Relaxed structures from a DFT study of these cases:
- rutile TiO2 with 2 Sc for Ti and 1 O vacancy in 16 formula units; lowest arrangement found, stress-free
- anatase TiO2 with 2 Sc for Ti and 1 O vacancy in 16 formula units; lowest arrangement found, stress-free
- α-PbO2-type TiO2 with 2 Sc for Ti and 1 O vacancy in 16 formula units; lowest arrangement found, stress-free
- brookite TiO2 with 2 Sc for Ti and 1 O vacancy in 16 formula units; lowest arrangement found, stress-free

They can include metastable forms, forms that only their symmetry keeps from distorting, and reference structures, such as a clean host or a free molecule. Many lattices were held, and may come from another functional. Learned potentials proposed many of the starting structures, and made any amorphous part.

A crystal, started in the rutile structure (Sc2Ti14O31), loosely relaxed in PBEsol with the lattice free:
{"group": "C2", "cell": {"a": 11.945, "b": 13.279, "c": 8.77, "beta": 132.88}, "sites": [["O", "2a", 0, 0.2798, 0], ["O", "2a", 0, 0.4688, 0], ["O", "2a", 0, 0.9652, 0], ["O", "2b", 0, 0.0326, 0.5], ["O", "2b", 0, 0.226, 0.5], ["O", "2b", 0, 0.5272, 0.5], ["O", "2b", 0, 0.7169, 0.5], ["O", "4c", 0.0223, 0.6307, 0.8068], ["O", "4c", 0.0268, 0.3756, 0.3051], ["O", "4c", 0.0305, 0.8709, 0.2888], ["O", "4c", 0.0388, 0.1286, 0.8025], ["O", "4c", 0.2151, 0.6334, 0.1933], ["O", "4c", 0.2265, 0.3735, 0.7047], ["O", "4c", 0.2351, 0.8755, 0.6996], ["O", "4c", 0.2352, 0.1252, 0.1959], ["O", "4c", 0.2435, 0.4793, 0.0073], ["O", "4c", 0.2444, 0.2226, 0.4902], ["O", "4c", 0.2445, 0.786, 0.9952], ["O", "4c", 0.2448, 0.0298, 0.4919], ["Sc", "2a", 0, 0.1224, 0], ["Sc", "2b", 0, 0.8731, 0.5], ["Ti", "2a", 0, 0.6029, 0], ["Ti", "2b", 0, 0.3629, 0.5], ["Ti", "4c", 0.1227, 0.6206, 0.5046], ["Ti", "4c", 0.1242, 0.3678, 0.004], ["Ti", "4c", 0.1258, 0.1192, 0.4958], ["Ti", "4c", 0.1403, 0.8998, 0.9989], ["Ti", "4c", 0.2459, 0.6399, 0.0012], ["Ti", "4c", 0.2497, 0.8641, 0.4959]]}

A crystal, started in the rutile structure (Sc2Ti14O31), loosely relaxed in PBEsol with the lattice free:
{"group": "Cm", "cell": {"a": 11.93, "b": 12.917, "c": 8.91, "beta": 131.92}, "sites": [["O", "2a", 0.0875, 0, 0.6809], ["O", "2a", 0.1106, 0.5, 0.6847], ["O", "2a", 0.1514, 0, 0.3112], ["O", "2a", 0.1646, 0.5, 0.3238], ["O", "2a", 0.3383, 0, 0.6979], ["O", "2a", 0.3904, 0, 0.2864], ["O", "2a", 0.4022, 0.5, 0.2885], ["O", "4b", 0.0963, 0.2552, 0.1874], ["O", "4b", 0.1147, 0.0971, 0.9877], ["O", "4b", 0.1243, 0.1533, 0.4951], ["O", "4b", 0.1255, 0.3498, 0.4976], ["O", "4b", 0.1315, 0.4012, 0.9861], ["O", "4b", 0.1515, 0.2492, 0.7988], ["O", "4b", 0.3451, 0.2518, 0.1887], ["O", "4b", 0.363, 0.0997, 0.9975], ["O", "4b", 0.3741, 0.1598, 0.4962], ["O", "4b", 0.377, 0.3531, 0.5055], ["O", "4b", 0.3781, 0.4026, 0.9892], ["O", "4b", 0.4009, 0.2465, 0.8016], ["Sc", "2a", 0.0048, 0.5, 0.0062], ["Sc", "2a", 0.3833, 0, 0.5175], ["Ti", "2a", 0.0232, 0, 0.0449], ["Ti", "2a", 0.0874, 0.5, 0.4515], ["Ti", "2a", 0.1363, 0, 0.5152], ["Ti", "2a", 0.2326, 0, 0.9739], ["Ti", "2a", 0.2424, 0.5, 0.9674], ["Ti", "2a", 0.3706, 0.5, 0.4542], ["Ti", "4b", 0.011, 0.2492, 0.5191], ["Ti", "4b", 0.134, 0.2533, 0.01], ["Ti", "4b", 0.2613, 0.2519, 0.5193], ["Ti", "4b", 0.3831, 0.2463, 0.0099]]}

A crystal, started in the rutile structure (31 O, 2 Sc and 14 Ti atoms), loosely relaxed in PBEsol with the lattice free:
47
Lattice="4.6965 4.7009 5.9912 4.6778 4.6861 -5.9653 -4.5584 4.5479 -5.9797" pbc="T T T"
O 1.075 8.384 -10.541
O -1.324 7.786 -8.926
O 1.658 10.728 -8.922
Ti 2.469 7.144 -7.462
Ti 2.544 11.644 -7.389
O 1.053 8.369 -7.339
O 1.426 6.001 -6.107
O 3.213 7.794 -5.894
Sc 4.672 9.236 -5.869
O 1.604 10.669 -5.939
O 3.418 12.48 -5.921
Ti 2.153 6.744 -4.686
O 3.734 5.648 -4.562
O 0.963 3.765 -4.493
O -0.773 5.555 -4.498
O 1.057 8.34 -4.432
Ti 2.554 11.642 -4.386
O 5.609 8.408 -4.247
O 3.809 10.166 -4.25
O -1.339 3.277 -2.974
Sc 4.684 4.764 -2.957
O 1.589 6.107 -2.952
Ti 0.259 9.367 -2.957
Ti 0.153 4.705 -2.944
Ti 5.002 9.584 -2.901
O 6.251 10.879 -2.947
O 0.981 3.746 -1.571
O -0.782 5.568 -1.562
O 1.115 8.377 -1.496
O 5.608 8.423 -1.465
O 3.83 10.173 -1.466
Ti 2.406 2.434 -1.368
O 3.782 5.714 -1.361
Ti 2.214 6.8 -1.257
Ti 0.073 0.158 -0.009
O 1.404 1.497 0.018
O 3.235 3.317 0.023
O 3.301 7.882 0.003
Ti 4.656 9.23 0.031
Ti 4.76 4.836 0.067
O 1.491 6.065 0.157
O 3.837 5.639 1.54
Ti 2.489 7.156 1.564
Ti 2.398 2.436 1.667
O 3.291 3.317 3.04
O 6.094 6.158 3.009
O 3.832 5.62 4.493

A crystal, started in the rutile structure (31 O, 2 Sc and 14 Ti atoms), relaxed in PBEsol with the lattice free:
47
Lattice="4.5425 4.5402 5.9779 4.5303 4.5487 -5.975 -4.7012 4.7075 -5.9846" pbc="T T T"
O 0.682 8.4 -10.449
O 0.803 8.34 -7.583
Sc 2.278 6.781 -7.53
Ti 0.052 9.032 -6.152
Ti 4.372 9.207 -5.961
Ti 4.417 4.612 -5.934
O 1.263 6.013 -5.867
O 3.087 7.769 -5.878
O 0.849 3.724 -4.465
O -1.009 5.533 -4.471
O 3.579 5.48 -4.469
Ti 2.135 6.942 -4.485
O 5.35 8.23 -4.484
O 0.741 8.345 -4.482
O 3.535 10.064 -4.497
O -1.393 3.156 -3.173
O 5.869 10.498 -3.176
Ti -0.176 4.672 -3.079
O 5.861 5.934 -3.09
O 3.122 3.174 -2.96
Ti 4.451 4.66 -3.018
Ti 4.41 9.235 -2.997
O 1.179 10.58 -2.969
O 1.31 5.995 -2.937
O 3.054 7.777 -2.94
Ti 0.089 8.976 -2.777
Ti 2.13 2.383 -1.486
O 0.815 3.65 -1.478
O 3.687 5.419 -1.452
O -0.989 5.45 -1.498
Ti 2.299 6.751 -1.471
Sc 6.777 6.837 -1.48
O 5.345 8.354 -1.493
O 3.558 10.115 -1.504
O 0.798 8.214 -1.349
Ti 4.417 9.223 -0.089
O 1.38 1.384 0.003
O 3.173 3.224 0.002
O 1.371 5.945 0.019
O 3.105 7.732 0.009
O 5.783 5.891 0.149
O 7.698 7.714 0.14
Ti 2.179 2.389 1.484
Ti 6.672 6.909 1.533
Ti 1.96 7.128 1.455
O 3.22 3.23 2.865
O 3.723 5.293 4.451

A crystal, started in the rutile structure (31 O, 2 Sc and 14 Ti atoms), relaxed in r2SCAN+rVV10 with the lattice free:
47
Lattice="4.5379 4.5386 5.9989 4.5287 4.5441 -5.9961 -4.6842 4.6906 -6.0033" pbc="T T T"
O 0.701 8.376 -10.486
Sc 2.283 6.774 -7.556
O 0.813 8.328 -7.601
Ti 0.061 9.017 -6.166
Ti -0.119 4.681 -6.06
Ti 4.42 4.602 -5.959
Ti 4.373 9.191 -5.965
O 1.267 6.005 -5.891
O 3.091 7.759 -5.899
O 3.012 12.398 -5.868
O 0.86 3.722 -4.486
O -1.002 5.52 -4.484
O 3.58 5.473 -4.487
Ti 2.15 6.92 -4.498
O 5.346 8.216 -4.5
O 0.751 8.329 -4.498
O 3.534 10.057 -4.514
O -1.376 3.142 -3.187
O 5.87 10.481 -3.185
Ti -0.156 4.655 -3.069
O 5.858 5.927 -3.103
O 3.125 3.169 -2.973
Ti 4.454 4.649 -3.028
O 1.314 5.987 -2.951
O 3.054 7.77 -2.953
Ti 4.416 9.215 -2.986
O 1.187 10.563 -2.982
Ti 0.097 8.962 -2.793
Ti 2.137 2.373 -1.493
O 0.817 3.644 -1.494
O -0.982 5.437 -1.502
O 3.682 5.417 -1.471
Ti 2.301 6.745 -1.47
Sc 6.769 6.834 -1.487
O 5.339 8.349 -1.499
O 3.557 10.106 -1.503
O 0.807 8.197 -1.362
O 1.38 1.382 0
O 3.165 3.229 0.002
O 1.382 5.929 0.02
O 3.111 7.718 0.01
O 5.767 5.894 0.147
Ti 2.182 2.379 1.488
Ti 6.681 6.894 1.535
Ti 1.973 7.105 1.463
O 3.211 3.238 2.873
O 3.72 5.29 4.474

A crystal, started in the rutile structure (31 O, 2 Sc and 14 Ti atoms), relaxed in LDA with the lattice free:
47
Lattice="4.506 4.5087 5.9347 4.4985 4.5137 -5.9327 -4.6354 4.6433 -5.9386" pbc="T T T"
O 0.707 8.314 -10.375
Sc 2.272 6.719 -7.475
O 0.824 8.254 -7.539
Ti 0.077 8.941 -6.109
Ti -0.108 4.635 -5.984
Ti 4.386 4.578 -5.894
Ti 4.364 9.115 -5.909
O 1.263 5.961 -5.829
O 3.077 7.702 -5.841
Ti 2.139 6.875 -4.451
O 5.312 8.162 -4.452
O 0.755 8.268 -4.451
O 3.512 9.989 -4.464
O 0.854 3.694 -4.441
O 3.55 5.441 -4.438
O -0.995 5.478 -4.439
O 5.837 10.403 -3.153
O -1.359 3.114 -3.15
O 5.814 5.892 -3.07
Ti -0.139 4.603 -3.025
Ti 4.42 4.619 -2.996
Ti 4.4 9.143 -2.96
O 3.103 3.152 -2.942
O 1.307 5.943 -2.919
O 3.039 7.714 -2.918
O 1.2 10.472 -2.947
Ti 0.117 8.884 -2.757
Ti 2.142 2.34 -1.477
O 0.815 3.622 -1.48
O -0.968 5.398 -1.486
Ti 2.288 6.698 -1.458
Sc 6.725 6.789 -1.472
O 5.31 8.288 -1.485
O 3.533 10.033 -1.486
O 3.66 5.374 -1.439
O 0.819 8.129 -1.324
O 1.362 1.375 -0.001
O 3.148 3.201 -0.002
O 1.376 5.88 0.023
O 3.103 7.657 0.011
O 5.736 5.852 0.141
O 7.641 7.663 0.134
Ti 1.97 7.049 1.445
Ti 2.184 2.347 1.473
Ti 6.65 6.829 1.517
O 3.195 3.207 2.844
O 3.695 5.254 4.409

A crystal, started in the columbite structure (31 O, 2 Sc and 14 Ti atoms), loosely relaxed in PBEsol with the lattice free:
47
Lattice="4.5812 5.4674 -0.0471 4.6006 -5.4835 -0.0361 0.09 0.0099 -9.8288" pbc="T T T"
O 3.552 -0.589 -9.533
O 8.279 -0.594 -9.501
O 3.456 2.115 -9.459
O 3.406 -3.389 -9.39
Ti 6.94 -1.822 -8.681
Ti 4.686 0.993 -8.676
Ti 2.344 -1.731 -8.625
Ti 4.456 -4.52 -8.374
O 5.92 -3.428 -7.871
O 5.727 -0.668 -7.892
O 1.083 -0.593 -7.785
O 5.903 2.109 -7.814
O 3.625 0.649 -7.057
O 3.416 -2.084 -7.024
O 3.393 3.383 -7.017
O 8.142 0.646 -6.934
Ti 4.641 -0.936 -6.238
Ti 2.356 1.714 -6.184
Ti 6.853 1.902 -6.11
Ti 4.611 4.476 -6.14
O 5.925 -2.118 -5.464
O 5.753 0.637 -5.39
O 5.865 3.376 -5.383
O 1.118 0.61 -5.264
O 3.72 -0.611 -4.666
O 8.24 -0.695 -4.557
O 3.394 2.065 -4.608
O 3.394 -3.394 -4.513
Ti 6.837 -1.802 -3.856
Ti 4.653 0.94 -3.777
Ti 4.604 -4.522 -3.701
Sc 2.362 -1.643 -3.584
O 5.822 -3.319 -3.05
O 5.746 -0.678 -2.913
O 5.857 2.094 -2.861
O 1.091 -0.411 -2.49
O 3.649 0.487 -2.256
O 3.371 3.269 -2.203
O 8.162 0.619 -2.026
O 3.431 -2.171 -1.941
Sc 2.347 1.713 -1.379
Ti 4.632 -0.967 -1.271
Ti 6.893 1.773 -1.291
Ti 4.43 4.382 -1.303
O 5.841 -2.168 -0.455
O 5.637 0.644 -0.443
O 5.806 3.421 -0.413

A crystal, started in the columbite structure (31 O, 2 Sc and 14 Ti atoms), loosely relaxed in PBEsol with the lattice free:
47
Lattice="4.5778 5.4915 0.0353 4.5829 -5.4957 0.0207 -0.0606 -0.0131 -9.8483" pbc="T T T"
O 3.344 2.127 -9.465
O 3.507 -0.686 -9.421
O 7.986 -0.578 -9.329
Ti 6.852 -1.804 -8.587
Ti 4.565 0.974 -8.607
Sc 4.597 -4.579 -8.5
Ti 2.174 -1.682 -8.498
O 5.606 -0.631 -7.774
O 5.909 2.067 -7.813
O 5.9 -3.326 -7.675
O 1.016 -0.606 -7.682
O 3.385 -2.177 -7.093
O 3.53 0.646 -7.011
O 3.355 3.408 -6.958
O 8.044 0.593 -6.787
Ti 4.633 -1.004 -6.195
Ti 2.261 1.775 -6.154
Ti 6.85 1.769 -6.08
Ti 4.457 4.524 -6.003
O 5.805 -2.083 -5.293
O 5.58 0.637 -5.311
O 1.008 0.681 -5.305
O 5.83 3.409 -5.309
O 3.517 -0.643 -4.576
O 3.3 -3.398 -4.51
O 3.309 2.096 -4.508
O 8.082 -0.663 -4.405
Ti 4.561 -4.518 -3.651
Ti 2.262 -1.745 -3.743
Ti 4.441 0.879 -3.747
Ti 6.82 -1.812 -3.573
O 1.067 -0.62 -2.959
O 5.707 2.131 -2.893
O 5.787 -3.402 -2.821
O 5.586 -0.641 -2.825
O 3.304 -2.116 -2.066
O 3.508 0.623 -2.067
O 3.22 3.359 -2.062
O 8.096 0.706 -1.988
Ti 6.678 1.778 -1.44
Ti 4.546 -0.996 -1.197
Ti 2.298 1.783 -1.224
Sc 4.627 4.515 -1.159
O 1.128 0.64 -0.391
O 5.61 0.629 -0.411
O 5.744 -2.148 -0.303
O 6.094 3.229 -0.253

A crystal, started in the columbite structure (31 O, 2 Sc and 14 Ti atoms), loosely relaxed in PBEsol with the lattice free:
47
Lattice="4.6086 5.5419 -0.033 4.5425 -5.4872 -0.0325 0.0708 0.0005 -9.888" pbc="T T T"
O 8.436 -0.479 -9.655
O 3.396 2.055 -9.615
O 3.366 -3.407 -9.469
O 3.555 -0.655 -9.546
Ti 2.338 -1.786 -8.671
Sc 6.954 -1.762 -8.722
Ti 4.683 0.958 -8.676
Ti 4.472 -4.56 -8.463
O 5.803 2.188 -7.962
O 5.843 -3.42 -7.866
O 1.102 -0.641 -7.806
O 5.585 -0.555 -7.794
O 3.349 -2.068 -7.051
O 8.124 0.6 -7.075
O 3.546 0.69 -7.048
O 3.432 3.387 -6.933
Ti 4.534 -0.862 -6.26
Ti 2.306 1.791 -6.203
Sc 6.825 1.888 -6.164
Ti 4.636 4.533 -6.18
O 5.79 -2.079 -5.444
O 5.55 0.602 -5.279
O 1.06 0.676 -5.333
O 5.833 3.477 -5.265
O 8.111 -0.572 -4.597
O 3.498 -0.637 -4.536
O 3.324 2.126 -4.55
O 3.361 -3.357 -4.423
Ti 6.774 -1.696 -3.935
Ti 4.606 -4.513 -3.741
Ti 2.368 -1.777 -3.676
Ti 4.601 0.987 -3.742
O 5.837 -3.368 -2.943
O 5.63 -0.659 -2.892
O 1.109 -0.608 -2.788
O 5.844 2.093 -2.843
O 3.405 3.421 -2.229
O 3.551 0.659 -2.079
O 3.332 -2.104 -2.042
O 8.247 0.72 -2.045
Ti 2.519 2.047 -1.435
Ti 4.592 4.502 -1.366
Ti 6.897 1.801 -1.258
Ti 4.564 -0.963 -1.25
O 5.776 -2.19 -0.552
O 5.876 3.477 -0.478
O 5.679 0.623 -0.404

A crystal, started in the columbite structure (31 O, 2 Sc and 14 Ti atoms), loosely relaxed in PBEsol with the lattice free:
47
Lattice="4.5618 5.4906 0.0348 4.6111 -5.5313 0.0363 -0.0769 0.0013 -9.8715" pbc="T T T"
O 3.148 -3.333 -9.488
O 3.442 -0.658 -9.425
O 7.999 -0.707 -9.392
O 3.18 2.087 -9.395
Ti 4.565 0.993 -8.75
Ti 2.197 -1.811 -8.638
Sc 4.469 -4.523 -8.516
Ti 6.744 -1.805 -8.546
O 5.508 -0.635 -7.803
O 0.958 -0.685 -7.703
O 5.701 2.049 -7.742
O 5.741 -3.262 -7.518
O 3.391 0.62 -7.076
O 3.233 -2.139 -6.999
O 3.179 3.427 -6.889
O 7.981 0.567 -6.789
Ti 4.279 -0.758 -6.291
Ti 2.25 1.74 -6.191
Ti 6.786 1.74 -6.09
Ti 4.471 4.52 -6.101
O 5.563 0.499 -5.404
O 0.964 0.698 -5.291
O 5.69 3.343 -5.231
O 3.468 -0.738 -4.605
O 3.019 2.263 -4.562
O 3.321 -3.429 -4.523
O 8.081 -0.676 -4.38
Ti 4.551 -4.533 -3.652
Sc 4.484 0.925 -3.677
Ti 2.147 -1.842 -3.649
Ti 7.003 -1.808 -3.376
O 5.803 -3.403 -2.776
O 5.584 -0.719 -2.802
O 1.005 -0.638 -2.846
O 5.845 2.141 -2.787
O 3.314 -2.095 -2.05
O 8.084 0.619 -1.983
O 3.351 3.375 -1.953
O 3.45 0.604 -1.933
Ti 4.556 -1.018 -1.192
Ti 2.263 1.75 -1.167
Ti 6.903 1.814 -1.21
Ti 4.61 4.624 -1.086
O 1.028 0.622 -0.403
O 5.604 0.634 -0.404
O 5.784 -2.139 -0.28
O 5.74 3.403 -0.319

A crystal, started in the columbite structure (31 O, 2 Sc and 14 Ti atoms), loosely relaxed in PBEsol with the lattice free:
47
Lattice="4.5659 5.4904 0.0453 4.5892 -5.5098 0.0283 -0.0795 -0.0151 -9.8565" pbc="T T T"
O 3.396 -3.369 -9.483
O 3.23 2.141 -9.463
O 3.446 -0.622 -9.38
O 8.028 -0.643 -9.246
Ti 4.561 -4.535 -8.591
Ti 2.235 -1.806 -8.621
Ti 4.518 0.943 -8.619
Ti 7.018 -1.836 -8.302
O 1.024 -0.667 -7.752
O 5.579 -0.728 -7.8
O 5.791 2.024 -7.758
O 5.837 -3.415 -7.748
O 3.309 -2.145 -6.982
O 3.511 0.633 -6.973
O 8.099 0.622 -6.902
O 3.365 3.368 -6.855
Ti 4.551 -1.026 -6.157
Ti 6.884 1.77 -6.153
Ti 2.276 1.718 -6.089
Ti 4.66 4.582 -6.027
O 5.595 0.616 -5.365
O 5.791 -2.156 -5.301
O 1.007 0.63 -5.305
O 5.785 3.353 -5.286
O 3.512 -0.689 -4.568
O 3.29 -3.471 -4.535
O 3.273 2.049 -4.491
O 8.093 -0.72 -4.431
Ti 4.653 0.944 -3.787
Ti 2.262 -1.789 -3.679
Ti 6.806 -1.835 -3.661
Ti 4.485 -4.555 -3.604
O 5.617 -0.621 -2.985
O 1.051 -0.628 -2.939
O 5.731 -3.423 -2.751
O 5.721 2.088 -2.795
O 3.247 -2.181 -2.136
O 3.519 0.58 -2.143
O 8.047 0.633 -2.006
O 2.987 3.381 -1.905
Sc 4.528 -0.92 -1.279
Ti 2.378 1.661 -1.319
Ti 6.853 1.831 -1.157
Sc 4.528 4.511 -1.166
O 1.068 0.738 -0.357
O 5.664 0.6 -0.348
O 5.905 3.321 -0.269

A crystal, started in the columbite structure (31 O, 2 Sc and 14 Ti atoms), relaxed in PBEsol with the lattice free:
47
Lattice="4.5577 5.4819 -0.0394 4.6184 -5.5321 -0.0392 0.085 0.0002 -9.8837" pbc="T T T"
O 3.576 -0.646 -9.509
O 8.113 -0.65 -9.482
O 3.36 2.106 -9.465
O 3.462 -3.382 -9.436
Ti 4.669 -4.505 -8.655
Ti 2.356 -1.773 -8.689
Ti 4.548 0.92 -8.732
Ti 6.84 -1.874 -8.623
O 5.855 2.074 -7.911
O 5.93 -3.415 -7.841
O 5.69 -0.675 -7.834
O 1.124 -0.641 -7.83
O 3.394 -2.113 -7.052
O 8.211 0.618 -7.068
O 3.598 0.655 -7.029
O 3.384 3.422 -7.023
Ti 6.839 1.71 -6.406
Ti 4.663 -1.009 -6.214
Ti 2.425 1.789 -6.157
Ti 4.691 4.518 -6.237
O 5.864 -2.147 -5.452
O 5.929 3.353 -5.469
O 5.725 0.619 -5.368
O 1.2 0.633 -5.311
O 3.451 -3.426 -4.68
O 3.624 -0.682 -4.579
O 8.464 -0.694 -4.584
O 3.412 2.078 -4.587
Ti 4.647 -4.529 -3.859
Ti 2.566 -2.046 -3.898
Sc 6.969 -1.784 -3.731
Ti 4.624 0.941 -3.716
O 5.803 2.229 -3.058
O 5.893 -3.51 -2.903
O 5.643 -0.515 -2.799
O 8.375 0.428 -2.27
O 3.37 -2.054 -2.198
O 3.477 0.652 -2.129
O 3.35 3.349 -1.939
Ti 4.643 -0.909 -1.255
Ti 2.277 1.778 -1.255
Sc 6.903 1.755 -1.338
Ti 4.398 4.537 -1.014
O 5.813 3.433 -0.463
O 5.806 -2.115 -0.425
O 5.515 0.613 -0.384
O 1.006 0.659 -0.377

A crystal, started in the columbite structure (31 O, 2 Sc and 14 Ti atoms), loosely relaxed in r2SCAN+rVV10 with the lattice free:
47
Lattice="4.5594 5.4842 -0.0412 4.6129 -5.5284 -0.0403 0.0879 0.0009 -9.8968" pbc="T T T"
O 3.465 -3.377 -9.452
O 3.572 -0.639 -9.523
O 8.109 -0.637 -9.506
O 3.367 2.115 -9.481
Ti 4.67 -4.5 -8.668
Ti 2.362 -1.772 -8.701
Ti 4.552 0.928 -8.742
Ti 6.844 -1.862 -8.641
O 5.926 -3.404 -7.854
O 5.856 2.08 -7.916
O 5.694 -0.666 -7.844
O 1.128 -0.636 -7.841
O 3.399 -2.116 -7.064
O 8.211 0.623 -7.08
O 3.597 0.653 -7.04
O 3.39 3.42 -7.036
Ti 6.841 1.711 -6.409
Ti 4.663 -1.008 -6.227
Ti 2.425 1.791 -6.168
Ti 4.695 4.519 -6.249
O 5.857 -2.149 -5.459
O 5.93 3.351 -5.479
O 5.733 0.613 -5.369
O 1.208 0.629 -5.316
O 3.445 -3.418 -4.678
O 3.622 -0.677 -4.588
O 8.461 -0.684 -4.6
O 3.418 2.085 -4.599
Ti 4.647 -4.523 -3.865
Ti 2.562 -2.032 -3.899
Sc 6.965 -1.768 -3.739
Ti 4.623 0.952 -3.725
O 5.794 2.244 -3.061
O 5.882 -3.496 -2.908
O 5.645 -0.498 -2.793
O 8.371 0.428 -2.283
O 3.372 -2.062 -2.201
O 3.465 0.646 -2.136
O 3.357 3.344 -1.948
Ti 4.633 -0.909 -1.258
Sc 6.898 1.747 -1.343
Ti 2.273 1.778 -1.257
Ti 4.401 4.531 -1.023
O 5.81 3.432 -0.462
O 5.799 -2.114 -0.427
O 5.51 0.612 -0.38
O 1.009 0.655 -0.378

A crystal, started in the columbite structure (31 O, 2 Sc and 14 Ti atoms), loosely relaxed in LDA with the lattice free:
47
Lattice="4.526 5.4271 -0.0404 4.5771 -5.4691 -0.0358 0.0824 0.0043 -9.8082" pbc="T T T"
O 3.425 -3.34 -9.364
O 3.547 -0.632 -9.44
O 8.045 -0.629 -9.409
O 3.331 2.095 -9.389
Ti 4.519 0.912 -8.658
Ti 4.631 -4.459 -8.585
Ti 2.339 -1.764 -8.628
Ti 6.789 -1.848 -8.563
O 5.807 2.068 -7.852
O 5.877 -3.37 -7.775
O 5.641 -0.652 -7.772
O 1.111 -0.627 -7.775
O 3.362 -2.087 -6.997
O 3.571 0.65 -6.971
O 8.148 0.616 -7.008
O 3.357 3.388 -6.972
Ti 6.784 1.703 -6.351
Ti 4.618 -0.981 -6.166
Ti 4.653 4.482 -6.195
Ti 2.4 1.787 -6.108
O 5.815 -2.123 -5.407
O 5.885 3.32 -5.431
O 1.192 0.622 -5.269
O 5.678 0.617 -5.32
O 3.416 -3.38 -4.649
O 3.592 -0.66 -4.538
O 8.391 -0.676 -4.549
O 3.385 2.069 -4.548
Ti 2.531 -2.015 -3.863
Ti 4.609 -4.47 -3.831
Sc 6.91 -1.752 -3.701
Ti 4.583 0.936 -3.683
O 5.753 2.229 -3.031
O 5.845 -3.461 -2.879
O 5.608 -0.49 -2.77
O 8.312 0.43 -2.252
O 3.351 -2.038 -2.18
O 3.452 0.641 -2.109
O 3.324 3.312 -1.926
Sc 6.852 1.726 -1.336
Ti 4.595 -0.896 -1.244
Ti 2.258 1.767 -1.24
Ti 4.373 4.49 -1.012
O 5.775 3.393 -0.47
O 5.758 -2.097 -0.421
O 0.998 0.647 -0.374
O 5.477 0.61 -0.376

A crystal, started in the brookite structure (31 O, 2 Sc and 14 Ti atoms), loosely relaxed in PBEsol with the lattice free:
47
Lattice="0.0358 5.5164 5.1693 0.0763 5.5212 -5.1742 -9.2905 -0.0945 0.0362" pbc="T T T"
Ti -1.06 5.057 -4.481
O -9.088 6.236 -4.236
O -4.501 6.284 -3.5
Ti -5.75 4.944 -3.23
O -2.101 5.004 -2.828
O -2.43 7.693 -2.747
O -6.733 3.255 -2.394
O -7.063 5.978 -2.308
Ti -1.056 8.816 -1.978
Ti -3.418 5.994 -1.903
Sc -1.223 3.385 -1.839
O -9.122 1.816 -1.601
O -4.667 4.641 -1.634
O -9.115 7.389 -1.557
O -4.464 1.912 -0.933
O -0.09 4.76 -0.874
O -4.467 7.461 -0.946
Ti -5.851 3.134 -0.715
Ti -8.144 5.976 -0.695
Ti -5.929 8.576 -0.452
O -2.078 8.993 -0.258
O -2.458 0.662 -0.183
O -2.5 6.156 -0.166
O -2.202 3.451 -0.037
O -7.042 1.971 0.08
O -6.821 4.753 0.167
O -6.622 10.304 0.19
O -7.076 7.441 0.296
Ti -3.239 7.863 0.474
Ti -3.384 2.265 0.736
Ti -1.165 5.041 0.787
O -4.803 3.458 0.975
O -9.188 6.288 0.997
O -4.669 9.006 0.957
O 0 9.113 1.587
O -0.115 3.647 1.658
Ti -5.991 4.792 1.798
Sc -7.972 2.114 1.892
Ti -8.117 7.677 2.015
O -4.573 5.869 2.101
O -2.511 7.658 2.26
O -2.084 4.946 2.465
O -7.169 5.962 2.768
O -6.563 3.388 2.948
Ti -3.212 6.298 3.226
O -0.049 4.68 4.228
Ti -8.039 5.915 4.434

A crystal, started in the brookite structure (31 O, 2 Sc and 14 Ti atoms), loosely relaxed in PBEsol with the lattice free:
47
Lattice="0.0228 5.5179 5.1827 0.0619 5.5059 -5.17 -9.289 -0.0714 0.035" pbc="T T T"
Ti -1.1 4.998 -4.516
O -9.116 6.199 -4.255
O -4.55 6.273 -3.595
Ti -5.744 4.936 -3.243
O -2.026 4.813 -2.855
O -2.429 7.68 -2.838
O -6.811 3.189 -2.437
O -7.103 5.967 -2.321
Ti -1.071 8.789 -1.996
Ti -1.167 3.383 -1.862
Sc -3.376 5.999 -1.863
O -4.814 4.567 -1.675
O -9.231 1.845 -1.631
O -9.155 7.356 -1.569
O -4.5 1.881 -0.971
O -0.109 4.676 -0.972
O -4.487 7.476 -0.887
Ti -5.87 3.137 -0.798
Ti -8.148 5.96 -0.732
Ti -5.958 8.559 -0.457
O -2.172 3.388 -0.252
O -2.119 8.946 -0.279
O -2.491 0.602 -0.203
O -7.089 1.96 0.043
O -2.493 6.168 -0.01
O -6.856 4.724 0.163
O -6.691 10.272 0.158
O -7.116 7.411 0.269
Ti -3.272 7.866 0.532
Ti -3.476 2.197 0.719
Ti -1.21 4.979 0.744
O -4.786 3.465 0.932
O -9.194 6.21 0.958
O -4.719 9.015 0.973
O -0.141 3.595 1.625
O -0.05 9.03 1.574
Ti -6.007 4.796 1.784
Sc -7.987 2.106 1.858
Ti -8.17 7.618 1.989
O -4.588 5.884 2.08
O -2.488 7.697 2.341
O -2.103 4.921 2.433
O -7.227 5.941 2.763
O -6.547 3.377 2.918
Ti -3.209 6.288 3.223
O -0.073 4.641 4.209
Ti -8.038 5.897 4.467

A crystal, started in the brookite structure (31 O, 2 Sc and 14 Ti atoms), loosely relaxed in PBEsol with the lattice free:
47
Lattice="0.0236 5.4778 5.1683 0.0047 5.4929 -5.1843 -9.2479 -0.0238 -0.0168" pbc="T T T"
Ti -1.097 4.935 -4.463
O -9.135 6.306 -4.328
O -4.519 6.357 -3.526
Ti -5.785 4.982 -3.369
O -2.131 4.958 -2.885
O -2.48 7.695 -2.803
O -6.73 3.378 -2.472
O -7.118 6.118 -2.459
Ti -1.083 8.803 -2.041
Sc -1.275 3.3 -1.903
Ti -3.456 6.032 -1.921
O -9.089 1.875 -1.726
O -4.68 4.683 -1.672
O -9.14 7.411 -1.718
O -4.515 1.936 -0.976
O -0.102 4.731 -0.942
O -4.424 7.385 -0.916
Ti -5.791 3.255 -0.808
Ti -8.058 6.028 -0.756
Sc -5.831 8.813 -0.718
O -2.074 8.975 -0.303
O -2.448 0.666 -0.187
O -2.478 6.135 -0.192
O -2.195 3.42 -0.098
O -7.118 2.175 0.117
O -6.743 4.895 0.079
O -7.143 7.566 0.161
O -6.689 10.484 0.172
Ti -3.266 7.887 0.488
Ti -3.405 2.294 0.716
Ti -1.182 5.036 0.659
O -4.746 3.598 0.866
O -9.147 6.311 0.915
O -4.625 9.098 0.931
O -0.053 9.064 1.533
O -0.079 3.548 1.569
Ti -8.08 2.086 1.756
Ti -6.028 4.71 1.825
Ti -8.014 7.706 1.819
O -2.725 7.476 2.255
O -2.052 4.934 2.389
O -6.828 3.347 2.639
O -7.035 6.115 2.664
O -4.706 4.89 3.176
Ti -3.269 6.038 3.38
O 0.002 4.679 4.161
Ti -8.037 6.04 4.309
